Relaxed surfaces of Sr2Mg2P3 (C2/m)

Miller indices refer to the conventional cell with roughly a = 16.1 Å, b = 4.3 Å, c = 12.1 Å, beta = 126.4°. A slab's termination, or an adsorbate's site, needn't be the most stable one. Unless it was free, the lattice is the bulk crystal's, which may come from another functional.

A (10-1) slab (8 Mg, 12 P and 8 Sr atoms), relaxed in r2SCAN:
28
Lattice="4.31 0 0 0 13.2281 0 0 0 26.5804" pbc="T T F"
Mg 0 5.546 7.985
P 2.155 4.278 8.444
P 0 7.973 8.586
Sr 0 11.011 8.825
Sr 0 2.124 9.109
Mg 2.155 7.032 9.434
P 2.155 13.033 9.723
Mg 2.155 4.214 11.016
P 2.155 11.125 10.998
Sr 0 8.807 11.581
P 0 3.123 12.007
P 2.155 6.652 12.087
Sr 0 0.06 12.185
Mg 0 5.489 12.894
Mg 2.155 10.954 13.687
Sr 2.155 3.155 14.396
P 0 9.791 14.494
P 2.155 0.091 14.574
Sr 2.155 7.635 14.999
P 0 5.318 15.582
Mg 0 12.228 15.564
P 0 3.41 16.858
Mg 0 9.411 17.146
Sr 2.155 1.091 17.471
Sr 2.155 5.432 17.755
P 2.155 8.47 17.994
P 0 12.165 18.137
Mg 2.155 10.897 18.595

A (10-1) slab with H added as an adsorbate (1 H, 16 Mg, 24 P and 16 Sr atoms), relaxed in r2SCAN with the first 28 atoms held:
57
Lattice="8.6201 0 0 0 13.2281 0 0 0 26.5804" pbc="T T F"
Mg 0 5.546 6.735
Mg 4.31 5.546 6.735
P 2.155 4.278 7.194
P 6.465 4.278 7.194
P 0 7.973 7.336
P 4.31 7.973 7.336
Sr 0 11.011 7.575
Sr 4.31 11.011 7.575
Sr 0 2.124 7.859
Sr 4.31 2.124 7.859
Mg 2.155 7.032 8.184
Mg 6.465 7.032 8.184
P 2.155 13.033 8.473
P 6.465 13.033 8.473
P 2.155 11.125 9.748
P 6.465 11.125 9.748
Mg 2.155 4.214 9.766
Mg 6.465 4.214 9.766
Sr 0 8.807 10.331
Sr 4.31 8.807 10.331
P 0 3.123 10.757
P 4.31 3.123 10.757
P 2.155 6.652 10.837
P 6.465 6.652 10.837
Sr 0 0.06 10.935
Sr 4.31 0.06 10.935
Mg 0 5.489 11.644
Mg 4.31 5.489 11.644
Mg 2.155 10.949 12.432
Mg 6.464 10.949 12.432
Sr 2.176 3.133 13.11
Sr 6.445 3.134 13.111
P 0 9.79 13.238
P 4.31 9.789 13.233
P 2.162 0.087 13.313
P 6.457 0.087 13.313
Sr 2.164 7.638 13.789
Sr 6.454 7.637 13.79
P 8.619 5.277 14.346
Mg 0 12.24 14.301
Mg 4.31 12.232 14.303
P 4.31 5.312 14.381
P 0 3.326 15.385
P 4.313 3.502 15.652
Mg 4.309 9.465 15.883
Mg 8.619 9.463 15.895
Sr 2.157 1.078 16.227
Sr 6.463 1.079 16.226
P 2.161 8.535 16.719
P 6.458 8.536 16.719
Sr 1.928 5.502 16.824
Sr 6.699 5.504 16.83
P 0 12.2 16.87
P 4.31 12.201 16.876
Mg 2.155 10.929 17.359
Mg 6.464 10.929 17.36
H 0.003 5.349 18.137

A (10-1) slab with H added as an adsorbate (1 H, 16 Mg, 24 P and 16 Sr atoms), relaxed in r2SCAN with the first 28 atoms held:
57
Lattice="8.6201 0 0 0 13.2281 0 0 0 26.5804" pbc="T T F"
Mg 0 5.546 6.735
Mg 4.31 5.546 6.735
P 2.155 4.278 7.194
P 6.465 4.278 7.194
P 0 7.973 7.336
P 4.31 7.973 7.336
Sr 0 11.011 7.575
Sr 4.31 11.011 7.575
Sr 0 2.124 7.859
Sr 4.31 2.124 7.859
Mg 2.155 7.032 8.184
Mg 6.465 7.032 8.184
P 2.155 13.033 8.473
P 6.465 13.033 8.473
P 2.155 11.125 9.748
P 6.465 11.125 9.748
Mg 2.155 4.214 9.766
Mg 6.465 4.214 9.766
Sr 0 8.807 10.331
Sr 4.31 8.807 10.331
P 0 3.123 10.757
P 4.31 3.123 10.757
P 2.155 6.652 10.837
P 6.465 6.652 10.837
Sr 0 0.06 10.935
Sr 4.31 0.06 10.935
Mg 0 5.489 11.644
Mg 4.31 5.489 11.644
Mg 2.158 10.95 12.448
Mg 6.463 10.939 12.456
Sr 2.156 3.156 13.116
Sr 6.466 3.159 13.126
P 2.156 0.097 13.339
P 6.466 0.095 13.326
P 0.015 9.799 13.278
P 4.298 9.798 13.279
Sr 2.159 7.537 13.672
Sr 6.466 7.566 13.733
P 0.002 5.353 14.31
P 4.318 5.352 14.307
Mg 4.314 12.257 14.297
Mg 8.618 12.26 14.296
P 0.002 3.398 15.602
P 4.317 3.397 15.6
Mg 4.424 9.49 15.871
Mg 8.496 9.505 15.86
Sr 6.467 1.133 16.223
Sr 2.156 1.164 16.219
Sr 2.162 5.313 16.445
Sr 6.471 5.376 16.502
P 2.144 8.552 16.623
P 6.468 8.46 16.839
P 4.337 12.154 16.884
P 8.593 12.154 16.884
Mg 2.156 11.048 17.252
Mg 6.462 10.898 17.464
H 2.12 8.135 17.987

A (10-1) slab with H added as an adsorbate (1 H, 16 Mg, 24 P and 16 Sr atoms), relaxed in r2SCAN with the first 28 atoms held:
57
Lattice="8.6201 0 0 0 13.2281 0 0 0 26.5804" pbc="T T F"
Mg 0 5.546 6.735
Mg 4.31 5.546 6.735
P 2.155 4.278 7.194
P 6.465 4.278 7.194
P 0 7.973 7.336
P 4.31 7.973 7.336
Sr 0 11.011 7.575
Sr 4.31 11.011 7.575
Sr 0 2.124 7.859
Sr 4.31 2.124 7.859
Mg 2.155 7.032 8.184
Mg 6.465 7.032 8.184
P 2.155 13.033 8.473
P 6.465 13.033 8.473
P 2.155 11.125 9.748
P 6.465 11.125 9.748
Mg 2.155 4.214 9.766
Mg 6.465 4.214 9.766
Sr 0 8.807 10.331
Sr 4.31 8.807 10.331
P 0 3.123 10.757
P 4.31 3.123 10.757
P 2.155 6.652 10.837
P 6.465 6.652 10.837
Sr 0 0.06 10.935
Sr 4.31 0.06 10.935
Mg 0 5.489 11.644
Mg 4.31 5.489 11.644
Mg 6.46 10.943 12.448
Mg 2.148 10.952 12.437
Sr 2.16 3.16 13.132
Sr 6.468 3.16 13.141
P 4.293 9.801 13.237
P 2.146 0.098 13.334
P 6.444 0.093 13.334
P 0.009 9.807 13.265
Sr 2.173 7.537 13.689
Sr 6.468 7.556 13.731
P 4.312 5.341 14.316
P 0.016 5.357 14.336
Mg 4.29 12.238 14.295
Mg 8.606 12.276 14.278
P 4.315 3.371 15.615
P 8.613 3.382 15.622
Mg 4.331 9.454 15.797
Mg 8.437 9.604 15.837
H 1.112 7.969 16.05
Sr 2.13 1.127 16.222
Sr 6.427 1.116 16.229
Sr 2.181 5.267 16.511
Sr 6.464 5.372 16.507
P 6.422 8.463 16.769
P 2.191 8.415 16.903
P 4.251 12.088 16.885
P 8.543 12.105 16.871
Mg 2.079 10.953 17.332
Mg 6.377 10.863 17.456

A (10-1) slab with H added as an adsorbate (1 H, 16 Mg, 24 P and 16 Sr atoms), relaxed in r2SCAN with the first 28 atoms held:
57
Lattice="8.6201 0 0 0 13.2281 0 0 0 26.5804" pbc="T T F"
Mg 0 5.546 6.735
Mg 4.31 5.546 6.735
P 2.155 4.278 7.194
P 6.465 4.278 7.194
P 0 7.973 7.336
P 4.31 7.973 7.336
Sr 0 11.011 7.575
Sr 4.31 11.011 7.575
Sr 0 2.124 7.859
Sr 4.31 2.124 7.859
Mg 2.155 7.032 8.184
Mg 6.465 7.032 8.184
P 2.155 13.033 8.473
P 6.465 13.033 8.473
P 2.155 11.125 9.748
P 6.465 11.125 9.748
Mg 2.155 4.214 9.766
Mg 6.465 4.214 9.766
Sr 0 8.807 10.331
Sr 4.31 8.807 10.331
P 0 3.123 10.757
P 4.31 3.123 10.757
P 2.155 6.652 10.837
P 6.465 6.652 10.837
Sr 0 0.06 10.935
Sr 4.31 0.06 10.935
Mg 0 5.489 11.644
Mg 4.31 5.489 11.644
Mg 2.155 10.96 12.438
Mg 6.468 10.958 12.436
Sr 2.185 3.156 13.12
Sr 6.448 3.151 13.123
P 0.002 9.793 13.243
P 4.311 9.796 13.241
P 2.157 0.098 13.326
P 6.467 0.091 13.32
Sr 6.462 7.646 13.748
Sr 2.162 7.651 13.745
P 4.315 5.311 14.34
P 8.603 5.306 14.346
Mg 0 12.239 14.319
Mg 4.316 12.235 14.313
H 1.446 3.287 15.569
P 4.332 3.396 15.604
P 8.488 3.377 15.586
Mg 0.003 9.431 15.901
Mg 4.312 9.433 15.899
Sr 2.183 1.071 16.221
Sr 6.463 1.097 16.215
Sr 2.174 5.467 16.506
Sr 6.435 5.491 16.538
P 2.159 8.468 16.736
P 6.465 8.482 16.738
P 0.006 12.143 16.885
P 4.311 12.143 16.883
Mg 2.156 10.895 17.349
Mg 6.469 10.907 17.344

A (10-1) slab with H added as an adsorbate (1 H, 16 Mg, 24 P and 16 Sr atoms), relaxed in r2SCAN with the first 28 atoms held:
57
Lattice="8.6201 0 0 0 13.2281 0 0 0 26.5804" pbc="T T F"
Mg 0 5.546 6.735
Mg 4.31 5.546 6.735
P 2.155 4.278 7.194
P 6.465 4.278 7.194
P 0 7.973 7.336
P 4.31 7.973 7.336
Sr 0 11.011 7.575
Sr 4.31 11.011 7.575
Sr 0 2.124 7.859
Sr 4.31 2.124 7.859
Mg 2.155 7.032 8.184
Mg 6.465 7.032 8.184
P 2.155 13.033 8.473
P 6.465 13.033 8.473
P 2.155 11.125 9.748
P 6.465 11.125 9.748
Mg 2.155 4.214 9.766
Mg 6.465 4.214 9.766
Sr 0 8.807 10.331
Sr 4.31 8.807 10.331
P 0 3.123 10.757
P 4.31 3.123 10.757
P 2.155 6.652 10.837
P 6.465 6.652 10.837
Sr 0 0.06 10.935
Sr 4.31 0.06 10.935
Mg 0 5.489 11.644
Mg 4.31 5.489 11.644
Mg 2.149 10.94 12.456
Mg 6.467 10.94 12.456
Sr 2.149 3.169 13.131
Sr 6.473 3.169 13.131
P 4.308 9.802 13.237
P 8.618 9.816 13.32
P 2.153 0.092 13.35
P 6.461 0.092 13.351
Sr 2.184 7.548 13.704
Sr 6.431 7.548 13.703
P 4.306 5.335 14.309
P 8.616 5.368 14.316
Mg 4.306 12.213 14.315
Mg 8.617 12.264 14.29
P 4.303 3.391 15.595
P 8.613 3.375 15.647
Mg 8.617 9.007 15.838
Mg 4.307 9.36 15.823
Sr 2.205 1.178 16.204
Sr 6.396 1.177 16.202
Sr 2.147 5.369 16.51
Sr 6.461 5.37 16.511
P 2.188 8.419 16.775
P 6.428 8.42 16.775
P 4.308 12.134 16.895
P 8.616 12.113 16.964
Mg 2.213 10.815 17.359
Mg 6.405 10.815 17.35
H 8.612 0.135 17.683

A (10-1) slab (16 Mg, 24 P and 16 Sr atoms), relaxed in r2SCAN with the first 28 atoms held:
56
Lattice="8.6201 0 0 0 13.2281 0 0 0 26.5804" pbc="T T F"
Mg 0 5.546 6.735
Mg 4.31 5.546 6.735
P 2.155 4.278 7.194
P 6.465 4.278 7.194
P 0 7.973 7.336
P 4.31 7.973 7.336
Sr 0 11.011 7.575
Sr 4.31 11.011 7.575
Sr 0 2.124 7.859
Sr 4.31 2.124 7.859
Mg 2.155 7.032 8.184
Mg 6.465 7.032 8.184
P 2.155 13.033 8.473
P 6.465 13.033 8.473
P 2.155 11.125 9.748
P 6.465 11.125 9.748
Mg 2.155 4.214 9.766
Mg 6.465 4.214 9.766
Sr 0 8.807 10.331
Sr 4.31 8.807 10.331
P 0 3.123 10.757
P 4.31 3.123 10.757
P 2.155 6.652 10.837
P 6.465 6.652 10.837
Sr 0 0.06 10.935
Sr 4.31 0.06 10.935
Mg 0 5.489 11.644
Mg 4.31 5.489 11.644
Mg 2.155 10.957 12.436
Mg 6.465 10.957 12.436
Sr 2.156 3.155 13.144
Sr 6.464 3.155 13.144
P 0 9.794 13.244
P 4.31 9.794 13.243
P 2.153 0.092 13.325
P 6.467 0.092 13.325
Sr 2.155 7.638 13.748
Sr 6.465 7.638 13.748
P 0 5.316 14.33
P 4.31 5.32 14.332
Mg 0 12.228 14.315
Mg 4.31 12.231 14.312
P 0 3.409 15.607
P 4.31 3.414 15.61
Mg 0 9.405 15.896
Mg 4.31 9.415 15.896
Sr 2.155 1.09 16.22
Sr 6.465 1.091 16.22
Sr 2.154 5.431 16.502
Sr 6.466 5.431 16.502
P 2.157 8.472 16.743
P 6.464 8.472 16.743
P 0 12.17 16.885
P 4.31 12.163 16.881
Mg 2.152 10.897 17.338
Mg 6.468 10.897 17.338

A (10-1) slab (16 Mg, 24 P and 16 Sr atoms), relaxed in HSE06+D4 with the first 28 atoms held:
56
Lattice="8.6201 0 0 0 13.2281 0 0 0 26.5804" pbc="T T F"
Mg 0 5.546 6.735
Mg 4.31 5.546 6.735
P 2.155 4.278 7.194
P 6.465 4.278 7.194
P 0 7.973 7.336
P 4.31 7.973 7.336
Sr 0 11.011 7.575
Sr 4.31 11.011 7.575
Sr 0 2.124 7.859
Sr 4.31 2.124 7.859
Mg 2.155 7.032 8.184
Mg 6.465 7.032 8.184
P 2.155 13.033 8.473
P 6.465 13.033 8.473
P 2.155 11.125 9.748
P 6.465 11.125 9.748
Mg 2.155 4.214 9.766
Mg 6.465 4.214 9.766
Sr 0 8.807 10.331
Sr 4.31 8.807 10.331
P 0 3.123 10.757
P 4.31 3.123 10.757
P 2.155 6.652 10.837
P 6.465 6.652 10.837
Sr 0 0.06 10.935
Sr 4.31 0.06 10.935
Mg 0 5.489 11.644
Mg 4.31 5.489 11.644
Mg 2.155 10.952 12.404
Mg 6.465 10.952 12.404
Sr 2.155 3.158 13.106
Sr 6.465 3.158 13.106
P 0 9.792 13.203
P 4.31 9.792 13.203
P 2.155 0.094 13.287
P 6.465 0.094 13.287
Sr 2.155 7.644 13.703
Sr 6.465 7.644 13.703
P 0 5.33 14.298
P 4.31 5.33 14.298
Mg 0 12.235 14.273
Mg 4.31 12.235 14.273
P 0 3.406 15.534
P 4.31 3.406 15.534
Mg 0 9.388 15.827
Mg 4.31 9.388 15.827
Sr 2.155 1.094 16.164
Sr 6.465 1.094 16.164
Sr 2.155 5.422 16.432
Sr 6.465 5.422 16.432
P 2.155 8.462 16.665
P 6.465 8.462 16.665
P 0 12.17 16.822
P 4.31 12.17 16.822
Mg 2.155 10.895 17.235
Mg 6.465 10.895 17.235

A (10-1) slab with H added as an adsorbate (1 H, 16 Mg, 24 P and 16 Sr atoms, net moment 1 μB), relaxed in HSE06+D4 with the first 28 atoms held:
57
Lattice="8.6201 0 0 0 13.2281 0 0 0 26.5804" pbc="T T F"
Mg 0 5.546 6.735
Mg 4.31 5.546 6.735
P 2.155 4.278 7.194
P 6.465 4.278 7.194
P 0 7.973 7.336
P 4.31 7.973 7.336
Sr 0 11.011 7.575
Sr 4.31 11.011 7.575
Sr 0 2.124 7.859
Sr 4.31 2.124 7.859
Mg 2.155 7.032 8.184
Mg 6.465 7.032 8.184
P 2.155 13.033 8.473
P 6.465 13.033 8.473
P 2.155 11.125 9.748
P 6.465 11.125 9.748
Mg 2.155 4.214 9.766
Mg 6.465 4.214 9.766
Sr 0 8.807 10.331
Sr 4.31 8.807 10.331
P 0 3.123 10.757
P 4.31 3.123 10.757
P 2.155 6.652 10.837
P 6.465 6.652 10.837
Sr 0 0.06 10.935
Sr 4.31 0.06 10.935
Mg 0 5.489 11.644
Mg 4.31 5.489 11.644
Mg 2.155 10.935 12.395
Mg 6.465 10.921 12.397
Sr 2.155 3.149 13.068
Sr 6.465 3.153 13.076
P 0.017 9.781 13.248
P 4.294 9.783 13.246
P 2.154 0.088 13.307
P 6.466 0.085 13.29
Sr 2.156 7.558 13.643
Sr 6.465 7.597 13.696
P 4.313 5.346 14.297
P 8.617 5.346 14.297
Mg 4.315 12.265 14.257
Mg 8.615 12.263 14.258
P 4.313 3.394 15.49
P 8.617 3.395 15.491
Mg 4.424 9.485 15.813
Mg 8.504 9.483 15.816
Sr 6.465 1.141 16.167
Sr 2.154 1.174 16.169
Sr 2.155 5.293 16.412
Sr 6.464 5.379 16.46
P 2.155 8.564 16.561
P 6.463 8.465 16.772
P 4.336 12.179 16.825
P 8.593 12.179 16.826
Mg 2.154 11.063 17.177
Mg 6.464 10.912 17.374
H 2.16 8.137 17.92

A (111) slab (12 Mg, 18 P and 12 Sr atoms), relaxed in r2SCAN+rVV10:
42
Lattice="8.3136 0 0 -2.5527 11.3684 0 0 0 25.429" pbc="T T F"
Sr 4.467 7.584 8.083
Mg 3.334 10.677 8.218
Mg 6.933 3.35 8.631
P 1.626 8.82 8.62
Sr 2.476 0.087 8.914
P 5.16 1.584 8.877
P 5.558 10.068 9.047
P 6.297 5.651 9.306
P 0.919 2.731 9.458
Sr 3.574 4.128 9.474
P 2.144 6.963 9.831
Mg 7.575 0.911 10.158
Mg 0.291 5.108 10.28
Sr -0.728 8.359 10.648
Sr 3.246 9.558 11.345
Mg 4.769 1.487 11.463
Mg 5.786 5.577 11.825
P 0.388 10.977 12.079
Sr 1.348 2.34 12.508
P 4.053 3.745 12.495
P 6.902 0.86 12.618
P 5.283 7.889 12.811
P -0.183 5.005 12.934
Sr 2.523 6.41 12.921
P 0.93 9.142 13.35
Mg 6.398 3.173 13.604
Mg -0.898 7.262 13.966
Sr -1.928 10.56 14.084
Sr 4.599 0.391 14.781
Mg 3.58 3.642 15.149
Mg 4.609 7.838 15.271
P 1.726 1.787 15.598
Sr 0.296 4.622 15.955
P 2.952 6.019 15.971
P 5.887 3.099 16.123
P 4.074 10.05 16.382
Sr 1.395 8.662 16.515
P -1.289 7.165 16.552
Mg 5.251 5.4 16.798
P -0.308 11.298 16.809
Mg -2.016 9.441 17.211
Sr 7.717 1.166 17.346

A (10-1) slab (8 Mg, 12 P and 8 Sr atoms), relaxed in r2SCAN+rVV10:
28
Lattice="4.2975 0 0 0 13.1697 0 0 0 26.5543" pbc="T T F"
Mg 0 5.523 7.97
P 2.149 4.255 8.44
P 0 7.944 8.579
Sr 0 10.967 8.815
Sr 0 2.108 9.105
Mg 2.149 7.002 9.43
P 2.149 12.986 9.729
Mg 2.149 4.194 11.008
P 2.149 11.073 10.99
Sr 0 8.775 11.571
P 0 3.107 11.999
P 2.149 6.629 12.076
Sr 0 0.058 12.18
Mg 0 5.469 12.881
Mg 2.149 10.902 13.673
Sr 2.149 3.144 14.375
P 0 9.743 14.479
P 2.149 0.095 14.555
Sr 2.149 7.597 14.983
Mg 0 12.178 15.547
P 0 5.298 15.565
P 0 3.386 16.826
Mg 0 9.37 17.124
Sr 2.149 1.094 17.45
Sr 2.149 5.404 17.739
P 2.149 8.427 17.976
P 0 12.116 18.115
Mg 2.149 10.849 18.585

A (100) slab (8 Mg, 12 P and 8 Sr atoms), relaxed in r2SCAN+rVV10:
28
Lattice="4.2975 0 0 0 11.9983 0 0 0 28.8934" pbc="T T F"
Sr 0 7.546 7.964
P 0 4.898 9.201
P 2.149 8.674 9.576
Sr 2.149 2.525 9.85
Mg 2.149 6.045 10.098
P 0 0.542 10.443
Mg 0 9.941 10.551
Mg 0 4.574 11.744
P 0 1.955 12.208
Mg 2.149 8.237 12.252
P 2.149 5.669 12.686
Sr 2.149 11.694 12.752
P 0 9.388 13.063
Sr 2.149 3.005 14.239
Sr 0 6.707 14.654
P 2.149 0.324 15.831
Sr 0 10.017 16.141
P 0 4.044 16.207
Mg 0 1.476 16.641
P 2.149 7.757 16.685
Mg 2.149 5.139 17.15
Mg 2.149 11.77 18.342
P 2.149 9.171 18.451
Mg 0 3.667 18.796
Sr 0 7.187 19.043
P 0 1.039 19.318
P 2.149 4.814 19.692
Sr 2.149 2.166 20.93

A (112) slab (16 Mg, 24 P and 16 Sr atoms), relaxed in r2SCAN+rVV10:
56
Lattice="8.3136 0 0 -3.6634 14.0075 0 0 0 26.2806" pbc="T T F"
Mg 4.624 10.208 8.031
P 4.054 12.61 8.095
Sr 1.282 11.389 8.408
P 3.355 0.032 8.541
Mg 3.567 6.032 8.589
P 2.869 8.432 8.633
Sr 0.713 1.382 8.682
P -1.349 9.704 8.926
Sr 0.122 7.072 8.968
Sr 4.66 2.703 9.102
Mg -1.977 12.253 9.228
P 1.788 4.296 9.486
P 5.782 5.577 9.499
Mg 5.287 8.063 9.965
Mg 3.563 13.002 10.53
P 6.727 1.521 10.927
Mg 2.54 8.97 11.135
P 2.334 2.933 11.165
Sr 3.941 0.017 11.436
Sr -0.576 4.41 11.557
P 1.825 11.376 11.589
P -2.444 12.675 11.844
Sr 3.656 5.692 11.928
Sr -0.903 10.039 11.921
Mg 0.541 1.116 12.21
P 0.735 7.23 12.322
P 4.688 8.583 12.423
Mg 4.145 11.068 12.861
Mg 6.148 1.976 13.42
P 5.606 4.461 13.857
P 1.245 5.814 13.958
Mg 1.439 11.928 14.07
P 4.424 0.369 14.437
Sr 2.883 3.005 14.36
Sr -1.676 7.352 14.353
P 0.155 1.668 14.691
Sr 2.557 8.634 14.724
Sr -1.961 13.027 14.844
Mg -0.559 4.074 15.146
P -0.353 10.111 15.115
P 3.567 11.523 15.354
Mg 6.731 0.041 15.751
Mg 5.007 4.981 16.316
P 4.512 7.467 16.781
P 0.192 8.748 16.795
Mg 3.957 0.791 17.053
Sr -2.68 10.341 17.178
Sr 1.858 5.972 17.312
P 3.33 3.34 17.355
P -0.889 4.612 17.648
Sr 1.267 11.662 17.598
Mg -1.586 7.012 17.692
P -1.375 13.012 17.74
Sr 0.699 1.655 17.873
P 6.24 0.434 18.185
Mg 5.67 2.836 18.249

A (31-3) slab (16 Mg, 24 P and 16 Sr atoms), relaxed in r2SCAN+rVV10:
56
Lattice="10.2982 0 0 3.3194 11.1686 0 0 0 28.7509" pbc="T T F"
Sr 1.545 4.721 7.886
P 1.067 2.041 8.737
Mg 2.769 0.34 9.575
P 9.842 6.138 9.624
Mg 10.219 0.079 9.723
P 3.844 5.116 9.754
Sr 6.618 6.737 10.114
P 4.854 9.364 10.127
Sr 12.5 7.604 10.156
P 9.355 8.187 10.457
Sr 9.268 3.254 10.642
Mg 2.407 3.106 10.667
Mg 5.383 3.468 10.675
P 4.306 1.328 11.331
P 8.649 0.38 11.612
Mg 10.725 9.427 12.345
Sr 7.187 9.569 12.267
P 7.017 4.513 12.443
Mg 3.586 9.787 12.376
P 1.104 3.471 12.838
Sr 9.799 6.09 12.783
Sr 3.781 5.131 13.141
P 12.527 7.744 13.126
P 6.554 6.591 13.288
Sr 6.494 1.521 13.443
Mg 2.864 1.757 13.432
Mg 10.069 1.373 13.512
P 4.996 10.807 14.271
P 9.251 9.849 14.48
Mg 11.157 8.114 15.239
Mg 8.064 7.73 15.319
Sr 4.434 7.967 15.307
P 4.374 2.897 15.462
P 8.699 1.744 15.625
Sr 7.147 4.356 15.61
P 9.823 6.017 15.913
Sr 1.128 3.397 15.968
P 3.911 4.974 16.307
Mg 0.202 0.061 16.406
Mg 10.661 10.869 16.375
Sr 7.06 11.088 16.484
P 12.577 9.107 17.139
P 6.621 8.16 17.42
Mg 5.544 6.02 18.076
Sr 11.957 6.234 18.108
Mg 8.52 6.382 18.084
P 1.573 1.301 18.294
P 6.073 0.124 18.624
Sr 8.726 1.884 18.595
Sr 4.31 2.751 18.637
P 7.084 4.372 18.997
Mg 11.006 9.409 19.028
P 1.086 3.35 19.126
Mg 8.159 9.148 19.176
P 9.861 7.447 20.014
Sr 9.383 4.766 20.865

A (20-1) slab (8 Mg, 12 P and 8 Sr atoms), relaxed in r2SCAN+rVV10:
28
Lattice="4.2975 0 0 2.1488 9.7058 0 0 0 31.7363" pbc="T T F"
Mg 4.298 8.86 7.821
P 2.149 7.554 7.943
Sr 4.298 6.338 9.879
P 2.149 0.652 10.036
Mg 2.149 8.972 9.99
Sr 4.298 2.634 10.856
P 2.149 4.837 11.636
P 2.149 7.085 12.094
Sr 4.298 9.285 12.895
P 4.298 1.667 13.73
Mg 2.149 3.087 13.734
Sr 4.298 5.841 14.023
Mg 2.149 9.703 15.704
P 2.149 4.44 15.869
P 4.298 8.303 15.868
Mg 4.298 3.04 16.032
Sr 2.149 6.902 17.713
P 4.298 1.371 18.007
Mg 4.298 9.656 18.002
Sr 2.149 3.459 18.841
P 4.298 5.658 19.642
P 4.298 7.906 20.1
Sr 4.298 0.403 20.881
P 2.149 2.386 21.701
Mg 4.298 3.771 21.747
Sr 2.149 6.405 21.857
P 4.298 5.189 23.794
Mg 2.149 3.883 23.915

A (31-1) slab (16 Mg, 24 P and 16 Sr atoms), relaxed in r2SCAN+rVV10:
56
Lattice="9.9408 0 0 2.1348 10.0745 0 0 0 30.739" pbc="T T F"
Mg 10.09 5.292 8.084
P 1.712 6.871 9.044
P 8.355 4.255 9.325
Sr 4.173 8.493 9.952
Mg 3.037 5.242 10.328
Sr 7.645 7.143 10.254
P 8.973 10.058 10.273
P 6.76 9.987 10.664
Sr 9.285 1.736 10.778
Sr 5.88 2.833 10.785
Mg 10.122 5.099 10.972
Mg 10.662 8.242 11.003
P 5.127 5.987 11.464
P 1.956 3.402 11.654
P 2.627 9.372 12.349
P 9.384 6.77 12.693
Sr 2.988 0.956 13.09
Mg 3.821 4.48 13.082
Mg 4.268 7.597 13.336
Sr 8.474 9.696 13.341
P 7.797 2.656 13.384
P 5.58 2.629 13.945
Mg 11.25 7.737 14.111
Sr 10.379 4.28 14.238
Sr 6.979 5.58 14.153
Mg 9.511 0.75 14.305
P 6.075 8.54 14.857
P 2.948 5.966 15.005
P 1.42 1.831 15.734
P 10.369 9.331 15.882
Mg 4.797 7.046 16.434
Sr 3.93 3.516 16.501
Mg 3.058 0.059 16.628
Sr 7.329 2.216 16.586
P 8.728 5.167 16.794
Mg 0.1 0.199 17.403
P 6.511 5.141 17.355
Sr 7.97 8.174 17.398
Sr 11.32 6.84 17.649
Mg 10.487 3.317 17.657
P 4.925 1.027 18.046
P 3.876 8.499 18.39
P 2.411 4.394 19.085
P 9.181 1.809 19.275
Mg 5.782 9.629 19.736
Mg 4.186 2.698 19.767
Sr 8.428 4.963 19.954
Sr 5.023 6.061 19.962
P 9.684 7.883 20.075
Mg 1.331 2.554 20.411
Sr 6.663 0.653 20.485
P 7.47 7.813 20.467
Sr 2.329 9.378 20.787
P 5.953 3.541 21.414
P 2.656 0.925 21.695
Mg 4.218 2.504 22.655

A (001) slab (8 Mg, 12 P and 8 Sr atoms), relaxed in r2SCAN+rVV10 with the first 16 atoms held:
28
Lattice="4.2975 0 0 -2.1488 8.0311 0 0 0 33.9153" pbc="T T F"
Sr 2.149 3.147 11.989
Mg 0 0.317 12.136
P 2.149 5.915 13.288
P 0 2.116 13.99
Mg 2.149 7.715 15.142
Sr 0 4.884 15.289
Mg 2.149 1.946 15.41
P 0 7.732 16.553
P 2.149 3.83 17.362
Sr 0 1.455 18.122
Sr 0 5.658 18.818
P 2.149 3.283 19.578
P 2.149 7.413 20.387
Mg 2.149 5.167 21.53
Sr 0 2.23 21.651
Mg 0 7.43 21.798
P 0 4.605 7.858
Sr 2.149 2.662 8.466
Sr 2.149 6.327 9.147
P 0 4.181 10.087
P 2.149 0.29 10.591
Mg 0 6.1 11.878
P 0 4.991 22.931
P 2.149 1.232 23.659
Mg 0 0.585 24.832
Sr 2.149 4.05 24.84
Mg 0 6.689 25.006
P 2.149 6.622 26.197
